Relaxed surfaces of MgHf4Nb6Sn4C8 (P2/m)

Miller indices refer to the conventional cell with roughly a = 5.6 Å, b = 3.2 Å, c = 19.8 Å, beta = 90.4°. A slab's termination, or an adsorbate's site, needn't be the most stable one. Unless it was free, the lattice is the bulk crystal's, which may come from another functional.

A (001) slab (8 C, 4 Hf, 1 Mg, 6 Nb and 4 Sn atoms), relaxed in r2SCAN with the first 14 atoms held:
23
Lattice="3.2234 0 0 0 5.5734 0 0 0 32.4956" pbc="T T F"
Nb 1.612 0.89 12.222
Nb 0 3.651 12.232
C 1.612 2.727 13.406
C 0 5.529 13.399
Nb 0 1.804 14.725
Hf 1.612 4.59 14.745
C 1.612 0.893 16.055
C 0 3.642 16.074
Hf 1.612 2.732 17.417
Hf 0 5.518 17.417
C 0 1.821 18.76
C 1.612 4.57 18.778
Hf 1.612 0.873 20.089
Nb 0 3.659 20.108
Mg 0 0.126 7.393
Sn 0 1.83 9.843
Sn 1.612 4.608 9.849
C 1.612 2.738 21.442
C 0 5.504 21.462
Nb 0 1.812 22.59
Nb 1.612 4.572 22.611
Sn 1.612 0.87 25.096
Sn 0 3.654 25.126

A (001) slab (16 C, 8 Hf, 2 Mg, 12 Nb and 8 Sn atoms), relaxed in r2SCAN:
46
Lattice="3.2234 0 0 0 11.1468 0 0 0 34.8333" pbc="T T F"
Mg 0 0.104 7.528
Sn 1.612 4.616 9.722
Sn 0 7.336 9.702
Sn 0 1.888 9.861
Sn 1.612 10.151 9.898
Nb 1.612 0.898 12.239
Nb 0 3.664 12.245
Nb 1.612 6.451 12.205
Nb 0 9.217 12.239
C 1.612 2.731 13.407
C 0 5.54 13.39
C 1.612 8.291 13.397
C 0 11.101 13.395
Nb 0 1.805 14.734
Nb 0 7.376 14.724
Hf 1.612 10.162 14.749
Hf 1.612 4.591 14.751
C 1.612 0.892 16.056
C 0 3.644 16.074
C 1.612 6.467 16.054
C 0 9.215 16.072
Hf 1.612 2.732 17.417
Hf 0 5.519 17.416
Hf 1.612 8.305 17.417
Hf 0 11.091 17.418
C 0 1.819 18.76
C 1.612 4.571 18.777
C 0 7.395 18.761
C 1.612 10.143 18.779
Hf 1.612 0.872 20.082
Nb 0 3.658 20.099
Hf 1.612 6.448 20.084
Nb 0 9.234 20.109
C 1.612 2.732 21.426
C 0 5.509 21.439
C 1.612 8.319 21.436
C 0 11.07 21.443
Nb 0 1.799 22.589
Nb 1.612 4.565 22.595
Nb 0 7.393 22.595
Nb 1.612 10.159 22.628
Sn 1.612 6.459 24.935
Sn 0 3.575 24.973
Sn 1.612 0.847 25.111
Sn 0 9.274 25.131
Mg 0 5.359 27.306
